Relaxed surfaces of ScNiIn (Pmma)

Miller indices refer to the conventional cell with roughly a = 13.0 Å, b = 3.3 Å, c = 7.5 Å. A slab's termination, or an adsorbate's site, needn't be the most stable one. Unless it was free, the lattice is the bulk crystal's, which may come from another functional.

A (001) slab (12 In, 12 Ni and 12 Sc atoms), relaxed in r2SCAN:
36
Lattice="3.3461 0 0 0 12.8389 0 0 0 30.6801" pbc="T T F"
Ni 0 3.21 7.871
In 1.673 1.337 8.42
In 1.673 5.083 8.42
Sc 0 7.02 10.16
In 1.673 9.629 10.237
Sc 0 12.238 10.16
Sc 0 3.21 10.36
Ni 1.673 1.144 11.17
Ni 1.673 5.275 11.17
Ni 1.673 7.614 12.109
Ni 1.673 11.645 12.109
In 1.673 3.21 12.923
Sc 0 9.629 12.853
Sc 0 0.612 13.174
Sc 0 5.807 13.174
In 1.673 7.859 14.826
In 1.673 11.4 14.826
Ni 0 3.21 14.926
Ni 0 9.629 15.754
In 1.673 1.439 15.854
In 1.673 4.98 15.854
Sc 0 7.032 17.506
Sc 0 12.226 17.506
Sc 0 3.21 17.827
In 1.673 9.629 17.757
Ni 1.673 1.194 18.571
Ni 1.673 5.225 18.571
Ni 1.673 7.563 19.511
Ni 1.673 11.695 19.511
Sc 0 9.629 20.32
In 1.673 3.21 20.443
Sc 0 0.6 20.52
Sc 0 5.819 20.52
In 1.673 7.756 22.26
In 1.673 11.502 22.26
Ni 0 9.629 22.809

A (311) slab (30 In, 30 Ni and 30 Sc atoms), relaxed in r2SCAN:
90
Lattice="8.1593 0 0 4.1168 15.769 0 0 0 26.3809" pbc="T T F"
In 4.466 9 7.632
In 3.262 4.397 7.835
In 8.482 6.721 7.832
Ni 2.852 6.958 7.932
Ni 6.736 1.521 7.979
Sc 8.366 3.598 7.956
Ni 9.164 12.178 8.138
Sc 6.644 11.342 8.177
Sc 10.733 14.633 8.16
In 1.008 0.539 8.279
In 7.566 14.255 8.337
Sc 5.534 6.374 8.433
Sc 9.62 9.571 8.453
Sc 4.097 1.577 8.61
Ni 6.95 8.725 8.63
In 3.582 11.741 8.593
Ni 5.7 3.617 8.697
Ni 5.089 13.784 9.052
Ni 1.634 5.311 9.746
Ni 9.31 15.491 10.112
Ni 7.96 10.427 10.234
In 3.162 7.425 10.315
Sc 6.886 1.822 10.36
In 1.874 2.738 10.402
In 7.271 4.936 10.409
Sc 9.337 12.752 10.503
Sc 5.42 9.609 10.615
Sc 8.198 7.86 10.844
Sc 4.322 4.584 10.893
In 6.381 12.513 10.929
Ni 5.691 7.004 11.038
In 11.776 14.674 10.992
Sc 6.753 15.575 11.074
Ni 4.301 1.867 11.176
Ni 3.871 12.107 11.29
In 10.419 10.037 11.466
Ni 8.449 3.575 12.266
In 1.825 5.632 12.481
Ni 7.951 13.733 12.694
Sc 5.433 0.05 12.812
Ni 6.545 8.646 12.808
In 0.389 1.022 13.011
In 5.967 3.073 12.998
Sc 7.889 11.003 13.029
Sc 4.041 7.788 13.15
Sc 6.789 6.031 13.231
Sc 2.94 2.816 13.352
In 4.862 10.746 13.383
In 10.44 12.797 13.37
Ni 4.284 5.173 13.573
Sc 5.396 13.769 13.569
Ni 2.879 0.086 13.687
In 9.004 8.187 13.9
Ni 10.54 10.244 14.115
In 8.57 3.782 14.915
Ni 6.959 1.712 15.091
Ni 6.528 11.952 15.205
Ni 5.138 6.815 15.343
Sc 8.193 14.013 15.307
In 11.329 14.914 15.389
In 4.449 1.306 15.452
Sc 2.631 5.96 15.537
Sc 6.508 9.235 15.488
Sc 5.409 4.21 15.765
Sc 1.493 1.068 15.878
In 3.559 8.883 15.972
In 8.956 11.081 15.979
Sc 3.943 11.997 16.021
Ni 2.869 3.392 16.147
In 7.668 6.394 16.066
Ni 5.637 14.097 16.269
Ni 9.195 8.508 16.635
Ni 5.74 0.035 17.329
Ni 5.13 10.202 17.684
In 7.247 2.078 17.788
Ni 3.88 5.094 17.751
Sc 6.733 12.243 17.771
Sc 1.209 4.248 17.927
Sc 5.295 7.445 17.948
In 7.381 15.333 18.044
In 9.821 13.28 18.102
Ni 1.666 1.641 18.243
Sc 4.186 2.477 18.204
Sc 4.213 14.955 18.221
Ni 7.978 6.861 18.449
Sc 10.623 10.221 18.424
Ni 4.093 12.298 18.402
In 2.347 7.098 18.549
In 7.568 9.423 18.546
In 6.363 4.819 18.749

A (101) slab (12 In, 12 Ni and 12 Sc atoms), relaxed in r2SCAN with the first 15 atoms held:
36
Lattice="3.3461 0 0 0 14.8396 0 0 0 27.6436" pbc="T T F"
Ni 1.673 3.172 11.54
Ni 1.673 0.646 11.841
In 1.673 7.837 11.974
Sc 0 13.34 12.21
Sc 0 2.147 13.324
Ni 0 6.777 13.688
In 1.673 4.763 13.755
Sc 0 9.895 13.891
Ni 1.673 11.953 13.888
In 1.673 14.61 14.401
In 1.673 7.78 15.418
Ni 1.673 10.437 15.931
Sc 0 12.495 15.928
Ni 0 0.773 16.131
In 1.673 2.787 16.064
Sc 0 6.285 7.665
Ni 1.673 8.346 7.664
In 1.673 10.945 8.03
In 1.673 4.006 8.895
Ni 1.673 6.686 9.527
In 1.673 13.962 9.539
Sc 0 8.79 9.577
Ni 0 11.975 9.724
Sc 0 1.7 10.115
Sc 0 5.297 11.185
In 1.673 10.853 11.415
Sc 0 5.39 16.468
Sc 0 9.083 17.637
In 1.673 14.59 17.912
Ni 1.673 6.825 17.969
Ni 1.673 4.282 18.285
In 1.673 11.636 18.434
Sc 0 2.361 18.59
Sc 0 5.754 19.62
Ni 0 10.216 19.822
In 1.673 8.31 20.253

A (201) slab (18 In, 18 Ni and 18 Sc atoms), relaxed in r2SCAN:
54
Lattice="3.3461 0 0 0 19.6557 0 0 0 27.9685" pbc="T T F"
In 1.673 1.838 7.543
In 1.673 8.863 7.603
Sc 0 14.902 7.761
Sc 0 18.438 7.782
Ni 1.673 6.287 8.048
In 1.673 12.237 7.976
Sc 0 4.222 8.563
Ni 1.673 16.715 8.597
Ni 0 10.407 8.841
Ni 0 0.947 9.369
Sc 0 7.244 9.741
Ni 1.673 14.399 9.674
Ni 1.673 5.271 10.334
In 1.673 18.824 10.283
In 1.673 2.566 10.637
Sc 0 12.426 10.733
Sc 0 16.234 10.667
In 1.673 9.81 10.795
Sc 0 4.473 12.305
In 1.673 7.136 12.33
In 1.673 14.311 12.399
Sc 0 0.695 12.539
Ni 1.673 11.655 12.772
In 1.673 17.739 13.06
Ni 1.673 2.572 13.374
Sc 0 9.717 13.462
Ni 0 15.831 13.684
Ni 0 6.708 14.285
Sc 0 12.822 14.506
Ni 1.673 0.311 14.595
In 1.673 4.8 14.909
Ni 1.673 10.883 15.197
Sc 0 2.188 15.429
In 1.673 8.228 15.569
In 1.673 15.403 15.638
Sc 0 18.066 15.663
Sc 0 10.113 17.235
In 1.673 12.729 17.174
In 1.673 0.317 17.331
Sc 0 6.305 17.302
Ni 1.673 17.268 17.635
In 1.673 3.715 17.686
Sc 0 15.295 18.228
Ni 1.673 8.14 18.294
Ni 0 1.936 18.599
Ni 0 12.132 19.128
Ni 1.673 5.824 19.372
Sc 0 18.317 19.406
Ni 1.673 16.252 19.921
In 1.673 10.302 19.992
Sc 0 4.101 20.187
Sc 0 7.637 20.207
In 1.673 1.045 20.426
In 1.673 13.676 20.366

A (102) slab (18 In, 18 Ni and 18 Sc atoms), relaxed in r2SCAN with the first 24 atoms held:
54
Lattice="3.3461 0 0 0 26.7344 0 0 0 28.2695" pbc="T T F"
In 1.673 13.037 12.019
Sc 0 22.477 12.204
In 1.673 1.59 12.264
In 1.673 4.624 12.432
Sc 0 10.472 12.492
In 1.673 19.911 12.676
Ni 1.673 15.493 13.157
In 1.673 24.913 13.252
Sc 0 17.491 13.649
Ni 0 0.149 13.672
Sc 0 6.875 13.818
Ni 1.673 9.047 13.976
Ni 1.673 11.57 14.293
Sc 0 13.742 14.452
Sc 0 3.126 14.62
Ni 0 20.468 14.597
In 1.673 22.439 15.017
Ni 1.673 5.124 15.113
In 1.673 0.706 15.593
Sc 0 10.145 15.778
In 1.673 15.993 15.837
In 1.673 19.027 16.006
Sc 0 24.875 16.065
In 1.673 7.58 16.25
Ni 0 18.6 7.839
In 1.673 20.574 7.85
In 1.673 16.936 8.892
Sc 0 22.92 9.063
Sc 0 19.263 10.213
Ni 1.673 21.486 10.43
Ni 1.673 24.023 10.725
Sc 0 25.951 10.908
Sc 0 15.509 11.116
Ni 0 6.255 11.375
In 1.673 8.174 11.372
Ni 1.673 17.455 11.572
Ni 1.673 3.178 16.696
In 1.673 12.502 16.911
Sc 0 5.128 17.154
Ni 0 14.475 17.177
Sc 0 21.285 17.393
Ni 1.673 23.414 17.582
Ni 1.673 25.917 17.836
Sc 0 1.41 18.043
Sc 0 17.528 18.114
Ni 1.673 19.539 18.673
In 1.673 15.06 19.075
Sc 0 24.52 19.293
In 1.673 3.747 19.379
In 1.673 21.979 19.932
Ni 1.673 17.481 20.082
In 1.673 0.134 20.42
Ni 0 2.091 20.424
Sc 0 19.477 20.584
